Relaxed structures: I4/mcm Cr5B3(001) on Cmcm ScGe(010)

1 cell of Cr5B3(001) on 2 of ScGe(010), with [010] along [101]; the film is strained by +4.9% and −1.7% in the plane and −0.6% along its normal. The learned potential PET-MAD placed the film on the substrate, for up to three pairs of terminations. DFT then relaxed up to 6 Å on each side of the interface, with the rest of the substrate held and the rest of the film rigid, and the same atoms of each slab alone.

The interface (18 B, 30 Cr, 12 Ge and 12 Sc atoms), relaxed in r2SCAN+rVV10:
72
Lattice="3.7582 4.0087 0 -3.7582 4.0087 0 0 0 43.2" pbc="T T F"
Sc -0.949 4.014 7.543
Sc 2.809 4.014 7.543
Ge 0.929 2.009 7.777
Ge 0.929 6.018 7.777
Ge -0.948 2.005 9.675
Ge -0.948 6.013 9.675
Sc -2.826 4.009 10.148
Sc 0.932 4.009 10.148
Sc -0.94 2.004 12.419
Sc -0.94 6.013 12.419
Ge -2.819 4.009 12.891
Ge 0.94 4.009 12.891
Ge -0.94 4.009 14.695
Ge 2.819 4.009 14.695
Sc 0.94 2.004 15.167
Sc 0.94 6.013 15.167
Sc -0.955 4.011 17.423
Sc 2.822 4.008 17.423
Ge 0.932 2.017 17.97
Ge 0.934 6.001 17.97
Sc -2.832 4.006 20.108
Sc 0.927 4.006 20.144
Ge -0.954 2.001 20.967
Ge -0.953 6.009 20.964
Cr -1.459 4.006 22.436
Cr 3.31 4.004 22.435
Cr 0.926 2.537 22.5
Cr 0.925 5.473 22.5
Cr -0.954 2.001 23.848
B -2.833 3.1 23.799
B 0.054 4.005 23.817
B 1.797 4.005 23.817
B -2.833 4.91 23.799
Cr -0.954 6.009 23.851
Cr 0.925 2.647 25.285
Cr -1.554 4.005 25.275
Cr 3.404 4.005 25.275
Cr 0.925 5.363 25.286
B -0.954 2.001 26.28
B -0.954 6.009 26.28
Cr 0.925 1.369 27.31
Cr -0.363 4.005 27.288
Cr 2.214 4.006 27.287
Cr 0.924 6.639 27.311
Cr -0.954 2.003 28.728
B 0.927 3.061 28.728
B -3.723 4.004 28.728
B -1.943 4.007 28.729
B 0.925 4.949 28.728
Cr -0.955 6.009 28.728
Cr 0.924 1.369 30.146
Cr 0.925 6.639 30.145
Cr -0.362 4.005 30.17
Cr 2.216 4.005 30.169
B -0.955 2.001 31.17
B -0.954 6.01 31.172
Cr 0.924 2.636 32.199
Cr -1.542 4.007 32.179
Cr 3.391 4.005 32.178
Cr 0.925 5.374 32.197
Cr -0.955 2.002 33.517
Cr -0.955 6.01 33.519
B -2.834 3.096 33.671
B 0.048 4.005 33.671
B 1.802 4.005 33.671
B -2.834 4.913 33.671
Cr 0.925 2.546 35.042
Cr 0.925 5.463 35.044
Cr -1.476 4.005 35.078
Cr 3.325 4.007 35.078
B -0.954 2 35.664
B -0.954 6.009 35.666

The strained slab of I4/mcm Cr5B3(001) alone (18 B and 30 Cr atoms), relaxed in r2SCAN+rVV10:
48
Lattice="3.7582 4.0087 0 -3.7582 4.0087 0 0 0 26.88" pbc="T T F"
Cr 0.919 2.591 6.881
Cr -1.529 4.004 6.873
Cr 3.368 4.004 6.873
Cr 0.919 5.417 6.881
Cr -0.96 2 8.137
Cr -0.96 6.009 8.137
B -2.839 3.074 8.189
B 0.041 4.004 8.18
B 1.797 4.004 8.18
B -2.839 4.935 8.189
Cr 0.919 2.637 9.634
Cr -1.55 4.004 9.646
Cr 3.389 4.004 9.646
Cr 0.919 5.371 9.634
B -0.96 2 10.636
B -0.96 6.009 10.636
Cr -0.369 4.004 11.65
Cr 2.208 4.006 11.649
Cr 0.92 1.368 11.671
Cr 0.919 6.639 11.672
Cr -0.959 2.002 13.089
B 0.921 3.06 13.089
B -3.728 4.003 13.09
B -1.949 4.006 13.09
B 0.919 4.948 13.089
Cr -0.96 6.009 13.089
Cr 0.918 1.368 14.507
Cr -0.368 4.005 14.531
Cr 2.21 4.004 14.53
Cr 0.92 6.638 14.507
B -0.961 2 15.532
B -0.96 6.009 15.533
Cr -1.548 4.006 16.54
Cr 3.386 4.005 16.54
Cr 0.919 2.635 16.56
Cr 0.92 5.374 16.558
Cr -0.961 2.001 17.879
Cr -0.96 6.01 17.88
B -2.84 3.095 18.032
B 0.043 4.004 18.032
B 1.797 4.004 18.032
B -2.84 4.912 18.033
Cr 0.92 2.546 19.404
Cr -1.481 4.004 19.439
Cr 3.319 4.006 19.44
Cr 0.92 5.462 19.405
B -0.959 2 20.026
B -0.959 6.009 20.027

The interface (18 B, 30 Cr, 12 Ge and 12 Sc atoms), relaxed in r2SCAN+rVV10:
72
Lattice="3.7582 4.0087 0 -3.7582 4.0087 0 0 0 43.2" pbc="T T F"
Sc -0.949 4.014 7.492
Sc 2.809 4.014 7.492
Ge 0.929 2.009 7.726
Ge 0.929 6.018 7.726
Ge -0.948 2.005 9.624
Ge -0.948 6.013 9.624
Sc -2.826 4.009 10.097
Sc 0.932 4.009 10.097
Sc -0.94 2.004 12.368
Sc -0.94 6.013 12.368
Ge -2.819 4.009 12.84
Ge 0.94 4.009 12.84
Ge -0.94 4.009 14.645
Ge 2.819 4.009 14.645
Sc 0.94 2.004 15.116
Sc 0.94 6.013 15.116
Sc -0.934 4.107 17.333
Sc 2.845 3.926 17.409
Ge 1.096 6 17.887
Ge 0.798 2 17.966
Ge -0.928 6.043 19.546
Sc 0.862 3.984 20.092
Sc -2.462 3.701 20.156
Ge -0.75 1.518 21.002
B -0.823 5.28 21.572
Cr 2.432 3.348 22.395
Cr -0.315 3.432 22.465
Cr -2.697 4.859 22.534
Cr 1.033 5.934 22.473
B 1.055 2.488 23.812
B -1.836 3.384 23.832
B 1.07 4.299 23.797
B 0.175 7.4 23.813
Cr -0.835 1.38 23.864
Cr -0.824 5.399 23.881
Cr -0.223 3.387 25.278
Cr 2.336 3.397 25.277
Cr -2.71 4.746 25.293
Cr 1.054 6.043 25.285
B -0.827 1.389 26.291
B -0.826 5.396 26.288
Cr 1.052 2.019 27.317
Cr -1.417 3.394 27.294
Cr 1.053 4.765 27.316
Cr -0.236 7.401 27.295
Cr -0.827 1.389 28.734
B 0.163 3.392 28.735
B 1.943 3.395 28.735
B -2.706 4.336 28.735
Cr -0.826 5.399 28.734
B 1.054 6.458 28.734
Cr 1.053 2.018 30.152
Cr -1.415 3.392 30.175
Cr 1.051 4.766 30.152
Cr -0.234 7.402 30.176
B -0.826 1.388 31.166
B -0.826 5.396 31.172
Cr -0.239 3.383 32.171
Cr 2.344 3.403 32.171
Cr -2.71 4.762 32.191
Cr 1.058 6.031 32.192
Cr -0.826 5.398 33.546
B 1.039 2.472 33.645
B -1.827 3.394 33.649
B 1.067 4.311 33.645
B 0.173 7.398 33.649
Cr -0.826 1.389 33.678
Cr 2.362 3.287 35.007
Cr -0.259 3.499 35.006
Cr -2.703 4.809 34.98
Cr 1.048 5.982 34.978
B -0.828 5.397 35.693

The strained slab of I4/mcm Cr5B3(001) alone (18 B and 30 Cr atoms), relaxed in r2SCAN+rVV10:
48
Lattice="3.7582 4.0087 0 -3.7582 4.0087 0 0 0 28" pbc="T T F"
B -0.824 5.381 7.013
Cr 2.392 3.265 7.729
Cr -0.282 3.489 7.729
Cr -2.708 4.805 7.765
Cr 1.06 5.958 7.765
Cr -0.824 1.373 9.098
B 1.036 2.454 9.064
B -1.827 3.383 9.073
B 1.075 4.3 9.064
B 0.179 7.381 9.073
Cr -0.824 5.382 9.166
Cr -0.223 3.362 10.549
Cr 2.333 3.392 10.549
Cr -2.714 4.732 10.548
Cr 1.065 6.031 10.548
B -0.824 5.382 11.545
B -0.824 1.373 11.563
Cr 1.054 2.003 12.582
Cr -1.415 3.379 12.558
Cr 1.055 4.75 12.581
Cr -0.233 7.386 12.56
Cr -0.825 1.373 13.999
B 0.166 3.376 14
B 1.945 3.379 14
B -2.703 4.321 13.999
Cr -0.824 5.384 13.999
B 1.057 6.442 13.999
Cr 1.055 2.003 15.417
Cr -1.413 3.377 15.44
Cr 1.054 4.75 15.417
Cr -0.232 7.386 15.441
B -0.824 1.373 16.43
B -0.824 5.381 16.436
Cr -0.237 3.368 17.436
Cr 2.347 3.388 17.436
Cr -2.708 4.747 17.456
Cr 1.06 6.016 17.457
Cr -0.824 5.383 18.811
Cr -0.824 1.373 18.943
B 1.041 2.457 18.909
B -1.825 3.379 18.913
B 1.07 4.295 18.91
B 0.175 7.382 18.914
Cr -2.701 4.793 20.245
Cr 1.051 5.966 20.243
Cr 2.364 3.271 20.272
Cr -0.256 3.484 20.271
B -0.826 5.382 20.958

The interface (18 B, 30 Cr, 12 Ge and 12 Sc atoms), relaxed in r2SCAN+rVV10:
72
Lattice="3.7582 4.0087 0 -3.7582 4.0087 0 0 0 40.96" pbc="T T F"
Sc -0.949 4.014 6.761
Sc 2.809 4.014 6.761
Ge 0.929 2.009 6.995
Ge 0.929 6.018 6.995
Ge -0.948 2.005 8.894
Ge -0.948 6.013 8.894
Sc -2.826 4.009 9.367
Sc 0.932 4.009 9.367
Sc -0.94 2.004 11.637
Sc -0.94 6.013 11.637
Ge -2.819 4.009 12.109
Ge 0.94 4.009 12.109
Ge -0.94 4.009 13.914
Ge 2.819 4.009 13.914
Sc 0.94 2.004 14.386
Sc 0.94 6.013 14.386
Sc -0.925 4.005 16.651
Sc 2.801 4.005 16.651
Ge 0.938 6.024 17.124
Ge 0.938 1.994 17.156
Ge -0.943 2.038 19.038
Ge -0.94 6.047 19.038
Sc -2.82 4.052 19.31
Sc 0.938 4.056 19.324
B -0.913 3.238 20.891
B 2.788 3.239 20.891
Cr -0.441 1.202 21.556
Cr -1.442 5.211 21.556
Cr 0.938 6.598 21.662
Cr 0.938 3.745 21.833
B 0.938 2.071 23.028
B -2.821 4.283 22.979
Cr -0.948 3.187 23.125
Cr 2.824 3.187 23.125
B 0.049 5.203 23.057
B 1.826 5.203 23.057
Cr -0.339 1.176 24.487
Cr 0.938 3.852 24.538
Cr -1.544 5.185 24.488
Cr 0.938 6.552 24.499
B -0.944 3.186 25.516
B 2.819 3.185 25.516
Cr 0.938 2.556 26.537
Cr -2.821 3.818 26.538
Cr -0.351 5.192 26.516
Cr 2.226 5.194 26.515
B 0.048 1.183 27.956
Cr -0.941 3.19 27.955
Cr 2.816 3.188 27.955
B 0.939 4.249 27.955
B -1.931 5.194 27.956
B 0.938 6.136 27.956
Cr 0.936 2.557 29.373
Cr -2.82 3.818 29.373
Cr -0.349 5.193 29.397
Cr 2.228 5.192 29.397
B -0.941 3.187 30.397
B 2.817 3.187 30.396
Cr -0.354 1.183 31.384
Cr 0.938 3.821 31.409
Cr -1.528 5.193 31.384
Cr 0.939 6.564 31.409
B 0.938 2.106 32.849
Cr -0.941 3.189 32.903
Cr 2.82 3.19 32.904
B -2.819 4.27 32.852
B 0.058 5.192 32.862
B 1.817 5.191 32.865
Cr -0.343 1.184 34.19
Cr 0.934 3.793 34.172
Cr -1.54 5.197 34.19
Cr 0.934 6.586 34.172

The strained slab of I4/mcm Cr5B3(001) alone (18 B and 30 Cr atoms), relaxed in r2SCAN+rVV10:
48
Lattice="3.7582 4.0087 0 -3.7582 4.0087 0 0 0 26.88" pbc="T T F"
B -0.943 3.188 6.851
B 2.816 3.188 6.851
Cr -0.415 1.184 7.473
Cr 0.937 3.724 7.508
Cr -1.47 5.192 7.473
Cr 0.937 6.661 7.508
B 0.062 5.192 8.848
B 1.811 5.192 8.848
B 0.937 2.102 8.852
B -2.822 4.274 8.852
Cr -0.943 3.188 9
Cr 2.816 3.188 9
Cr -0.34 1.184 10.335
Cr 0.937 3.848 10.336
Cr -1.545 5.192 10.335
Cr 0.937 6.537 10.336
B -0.942 3.188 11.356
B 2.816 3.188 11.356
Cr -0.352 5.192 12.349
Cr 2.225 5.194 12.348
Cr 0.937 2.556 12.371
Cr -2.822 3.818 12.371
B 0.047 1.183 13.789
Cr -0.942 3.19 13.789
Cr 2.815 3.188 13.789
B 0.938 4.248 13.789
B -1.932 5.194 13.79
B 0.937 6.136 13.789
Cr 0.935 2.557 15.207
Cr -2.821 3.818 15.206
Cr -0.35 5.193 15.23
Cr 2.227 5.192 15.23
B -0.942 3.186 16.23
B 2.816 3.187 16.229
Cr -0.355 1.183 17.217
Cr 0.937 3.821 17.243
Cr -1.529 5.193 17.218
Cr 0.938 6.564 17.242
B 0.937 2.106 18.683
Cr -0.942 3.188 18.737
Cr 2.819 3.19 18.738
B -2.82 4.27 18.686
B 0.057 5.192 18.695
B 1.816 5.191 18.698
Cr -0.344 1.184 20.023
Cr 0.933 3.793 20.006
Cr -1.541 5.197 20.023
Cr 0.933 6.586 20.006
